Relaxed structures: P42/mnm RuO2(100) on P63/mmc V2AlC(0001)

7 cells of RuO2(100) on 13 of V2AlC(0001), with [012] along [5-4-10]; the film is strained by +0.1% and −4.1% in the plane and +3.0% along its normal. The learned potential PET-MAD placed the film on the substrate, for up to three pairs of terminations. DFT then relaxed up to 6 Å on each side of the interface, with the rest of the substrate held and the rest of the film rigid, and the same atoms of each slab alone.

The interface (26 Al, 26 C, 84 O, 42 Ru and 52 V atoms), relaxed in r2SCAN+rVV10:
230
Lattice="-1.4399 7.4818 0 -11.5189 -4.9878 0 0 0 40.32" pbc="T T F"
Al -11.517 -3.321 7.363
Al -8.638 -3.321 7.363
Al -10.078 -0.827 7.363
Al -7.198 -0.827 7.363
Al -4.318 -0.827 7.363
Al -11.517 1.667 7.363
Al -8.638 1.667 7.363
Al -5.758 1.667 7.363
Al -2.878 1.667 7.363
Al -7.198 4.161 7.363
Al -4.318 4.161 7.363
Al -1.438 4.161 7.363
Al -2.878 6.655 7.363
V -10.078 -4.155 9.567
V -11.518 -1.661 9.567
V -8.639 -1.661 9.567
V -5.759 -1.661 9.567
V -10.078 0.833 9.567
V -7.199 0.833 9.567
V -4.319 0.833 9.567
V -1.439 0.833 9.567
V -8.638 3.327 9.567
V -5.759 3.327 9.567
V -2.879 3.327 9.567
V -4.319 5.821 9.567
V -1.439 5.821 9.567
C -10.079 -2.49 10.691
C -7.199 -2.49 10.691
C -11.519 0.004 10.691
C -8.639 0.004 10.691
C -5.759 0.004 10.691
C -2.88 0.003 10.691
C 0 0.003 10.691
C -10.079 2.497 10.691
C -7.199 2.497 10.691
C -4.319 2.497 10.691
C -1.44 2.497 10.691
C -5.759 4.991 10.691
C -2.88 4.991 10.691
V -11.518 -3.323 11.823
V -8.639 -3.323 11.823
V -10.079 -0.829 11.823
V -7.199 -0.829 11.823
V -4.319 -0.829 11.823
V -11.518 1.665 11.823
V -8.639 1.665 11.823
V -5.759 1.665 11.823
V -2.879 1.665 11.823
V -7.199 4.159 11.823
V -4.319 4.159 11.823
V -1.44 4.159 11.823
V -2.879 6.653 11.823
Al -10.079 -4.156 13.971
Al -11.519 -1.663 13.971
Al -8.639 -1.663 13.971
Al -5.76 -1.663 13.971
Al -10.079 0.831 13.971
Al -7.199 0.831 13.971
Al -4.32 0.831 13.971
Al -1.44 0.831 13.971
Al -8.639 3.325 13.971
Al -5.76 3.325 13.971
Al -2.88 3.325 13.971
Al -4.32 5.819 13.971
Al -1.44 5.819 13.971
V -11.532 -3.304 16.134
V -8.654 -3.306 16.116
V -4.3 -0.874 16.134
V -7.226 -0.824 16.128
V -2.872 1.636 16.145
V -11.521 1.668 16.113
V -4.32 4.124 16.148
V -1.429 4.149 16.133
V -2.887 6.641 16.132
V -10.081 -0.802 16.164
V -5.772 1.632 16.157
V -8.638 1.665 16.177
V -7.196 4.14 16.156
C -7.218 -2.511 17.197
C -10.113 -2.443 17.205
C -11.508 0.006 17.246
C -5.785 -0.015 17.211
C -0.03 0.028 17.178
C -10.098 2.494 17.202
C -4.334 2.454 17.225
C -2.892 4.981 17.195
C -8.659 0.032 17.273
C -2.849 -0.038 17.254
C -7.206 2.456 17.275
C -1.418 2.486 17.254
C -5.725 4.913 17.265
V -10.079 -4.115 18.288
V -5.745 -1.64 18.279
V -4.294 0.771 18.345
V -2.869 3.317 18.327
V -1.438 5.852 18.298
V -8.637 -1.668 18.383
V -1.437 0.831 18.435
V -5.79 3.249 18.407
V -8.684 3.315 18.401
V -4.313 5.79 18.41
V -11.538 -1.632 18.453
V -7.291 0.764 18.528
V -10.13 0.886 18.451
O -7.145 -0.975 19.449
O -8.805 -3.25 19.468
O -2.937 1.695 19.544
O -11.696 1.842 19.5
O -1.568 4.289 19.525
O -4.334 -0.949 19.55
O -7.16 3.639 19.704
Ru -8.367 2.004 20.4
Ru -10.893 -3.433 20.509
Ru -2.12 6.348 20.529
Ru -9.828 -0.567 20.573
Ru -3.414 3.627 20.586
Ru -4.658 0.858 20.673
Ru -5.896 -2.033 20.758
O -11.251 -1.614 21.29
O -0.938 0.697 21.279
O -9.881 1.241 21.315
O -3.639 5.414 21.335
O -4.863 2.602 21.43
O -7.223 -3.123 21.512
O -5.991 -0.269 21.556
O -3.45 0.181 22.039
O -12.477 0.816 22.017
O -2.259 3.005 22.044
O -9.781 -3.816 22.055
O -8.598 -0.917 22.062
O -7.357 1.954 22.085
O -6.116 4.805 22.061
Ru -11.032 1.875 22.843
Ru -8.38 -2.705 22.885
Ru -7.196 0.193 22.944
Ru -2.018 1.222 22.852
Ru -5.959 3.048 22.93
Ru -0.794 4.023 22.854
Ru -4.701 5.883 22.885
O -1.814 -0.551 23.714
O -10.872 0.098 23.711
O -0.591 2.263 23.725
O -9.63 2.981 23.73
O -6.998 -1.604 23.778
O -5.771 1.261 23.788
O -4.508 4.102 23.752
O -9.549 -2.178 24.33
O -4.407 -1.087 24.323
O -8.352 0.693 24.35
O -3.164 1.752 24.303
O -12.192 2.442 24.289
O -1.922 4.598 24.299
O -7.098 3.554 24.35
Ru -10.952 -3.254 25.174
Ru -5.82 -2.164 25.198
Ru -9.741 -0.399 25.194
Ru -4.575 0.683 25.184
Ru -8.506 2.464 25.202
Ru -3.335 3.527 25.176
Ru -2.095 6.372 25.164
O -11.128 -1.472 26.059
O -5.986 -0.403 26.059
O -0.843 0.665 26.059
O -9.894 1.378 26.059
O -4.751 2.447 26.059
O -8.659 4.228 26.059
O -3.517 5.297 26.059
O -9.789 -3.787 26.602
O -8.555 -0.937 26.602
O -3.413 0.132 26.602
O -12.463 0.844 26.602
O -7.321 1.913 26.602
O -2.178 2.982 26.602
O -6.087 4.763 26.602
Ru -8.4 -2.713 27.483
Ru -7.166 0.137 27.483
Ru -2.024 1.206 27.483
Ru -11.075 1.918 27.483
Ru -5.932 2.987 27.483
Ru -0.79 4.056 27.483
Ru -4.698 5.837 27.483
O -6.99 -1.636 28.334
O -1.848 -0.567 28.334
O -10.899 0.145 28.334
O -5.756 1.214 28.334
O -0.614 2.283 28.334
O -9.664 2.995 28.334
O -4.522 4.064 28.334
O -9.562 -2.166 28.931
O -4.42 -1.097 28.931
O -8.328 0.684 28.931
O -3.186 1.753 28.931
O -12.236 2.466 28.931
O -7.094 3.535 28.931
O -1.952 4.603 28.931
Ru -10.98 -3.239 29.793
Ru -5.838 -2.17 29.793
Ru -9.746 -0.389 29.793
Ru -4.603 0.68 29.793
Ru -8.512 2.461 29.793
Ru -3.369 3.53 29.793
Ru -2.135 6.38 29.793
O -11.169 -1.459 30.641
O -6.027 -0.39 30.641
O -0.884 0.679 30.641
O -9.935 1.391 30.641
O -4.793 2.46 30.641
O -8.701 4.242 30.641
O -3.558 5.31 30.641
O -9.847 -3.772 31.266
O -8.613 -0.922 31.266
O -3.47 0.147 31.266
O -12.521 0.86 31.266
O -7.379 1.928 31.266
O -2.236 2.997 31.266
O -6.144 4.779 31.266
Ru -8.338 -2.741 32.1
Ru -12.246 -0.96 32.1
Ru -7.104 0.109 32.1
Ru -1.962 1.178 32.1
Ru -11.012 1.891 32.1
Ru -5.87 2.959 32.1
Ru -4.636 5.81 32.1
O -7.167 -1.555 33.003
O -2.025 -0.486 33.003
O -11.075 0.227 33.003
O -5.933 1.296 33.003
O -0.79 2.364 33.003
O -9.841 3.077 33.003
O -4.699 4.146 33.003

The strained slab of P42/mnm RuO2(100) alone (84 O and 42 Ru atoms), relaxed in r2SCAN+rVV10:
126
Lattice="-1.4399 7.4818 0 -11.5189 -4.9878 0 0 0 26.88" pbc="T T F"
O -9.651 -2.63 6.748
O -4.509 -1.561 6.748
O -8.417 0.22 6.748
O -3.275 1.289 6.749
O -12.325 2.002 6.749
O -7.183 3.07 6.748
O -2.041 4.139 6.749
Ru -10.788 -3.828 7.682
Ru -9.554 -0.978 7.682
Ru -4.412 0.091 7.682
Ru -8.32 1.873 7.682
Ru -3.178 2.941 7.682
Ru -7.086 4.723 7.682
Ru -1.943 5.792 7.682
O -11.061 -2.005 8.519
O -5.919 -0.936 8.519
O -0.776 0.133 8.519
O -9.827 0.846 8.519
O -4.684 1.914 8.519
O -8.593 3.696 8.519
O -3.45 4.765 8.519
O -8.477 -1.483 9.141
O -3.335 -0.414 9.141
O -12.385 0.298 9.141
O -7.243 1.367 9.141
O -2.1 2.436 9.141
O -11.151 3.149 9.141
O -6.009 4.217 9.141
Ru -8.291 -3.261 9.985
Ru -7.057 -0.411 9.985
Ru -1.914 0.658 9.985
Ru -10.965 1.371 9.985
Ru -5.822 2.439 9.985
Ru -0.68 3.508 9.985
Ru -4.588 5.289 9.985
O -6.864 -2.193 10.841
O -10.772 -0.412 10.841
O -5.63 0.657 10.841
O -0.487 1.726 10.841
O -9.538 2.438 10.841
O -4.396 3.507 10.841
O -3.162 6.357 10.841
O -9.431 -2.727 11.436
O -4.289 -1.658 11.436
O -8.197 0.123 11.436
O -3.054 1.192 11.436
O -12.105 1.904 11.436
O -6.963 2.973 11.436
O -1.82 4.042 11.436
Ru -10.839 -3.803 12.297
Ru -9.605 -0.953 12.297
Ru -4.462 0.116 12.297
Ru -8.37 1.897 12.297
Ru -3.228 2.966 12.297
Ru -7.136 4.747 12.297
Ru -1.994 5.816 12.297
O -11.014 -2.033 13.166
O -5.871 -0.964 13.166
O -0.729 0.104 13.166
O -9.78 0.817 13.166
O -4.637 1.886 13.166
O -8.545 3.667 13.166
O -3.403 4.736 13.166
O -8.441 -1.498 13.709
O -3.298 -0.429 13.709
O -12.349 0.284 13.709
O -7.206 1.352 13.709
O -2.064 2.421 13.709
O -11.115 3.134 13.709
O -5.972 4.203 13.709
Ru -8.286 -3.274 14.59
Ru -7.052 -0.424 14.59
Ru -1.91 0.645 14.59
Ru -10.96 1.358 14.59
Ru -5.818 2.426 14.59
Ru -0.676 3.495 14.59
Ru -4.584 5.277 14.59
O -6.876 -2.197 15.441
O -10.784 -0.416 15.441
O -5.642 0.653 15.441
O -0.5 1.722 15.441
O -9.55 2.434 15.441
O -4.408 3.503 15.441
O -3.174 6.353 15.441
O -9.448 -2.727 16.038
O -4.306 -1.658 16.038
O -8.214 0.123 16.038
O -3.072 1.192 16.038
O -12.122 1.905 16.038
O -6.98 2.974 16.038
O -1.837 4.042 16.038
Ru -10.866 -3.8 16.9
Ru -9.632 -0.95 16.9
Ru -4.489 0.119 16.9
Ru -8.397 1.901 16.9
Ru -3.255 2.969 16.9
Ru -7.163 4.751 16.9
Ru -2.021 5.82 16.9
O -11.055 -2.02 17.748
O -5.912 -0.951 17.748
O -0.77 0.118 17.748
O -9.821 0.83 17.748
O -4.678 1.899 17.748
O -8.586 3.681 17.748
O -3.444 4.749 17.748
O -8.499 -1.483 18.372
O -3.356 -0.414 18.372
O -12.407 0.299 18.372
O -7.264 1.368 18.372
O -2.122 2.436 18.372
O -11.173 3.149 18.372
O -6.03 4.218 18.372
Ru -8.224 -3.302 19.207
Ru -12.132 -1.52 19.207
Ru -6.99 -0.452 19.207
Ru -1.847 0.617 19.207
Ru -10.898 1.33 19.207
Ru -5.756 2.398 19.207
Ru -4.521 5.249 19.207
O -7.053 -2.115 20.11
O -10.961 -0.334 20.11
O -5.818 0.735 20.11
O -0.676 1.803 20.11
O -9.727 2.516 20.11
O -4.584 3.585 20.11
O -3.35 6.435 20.11
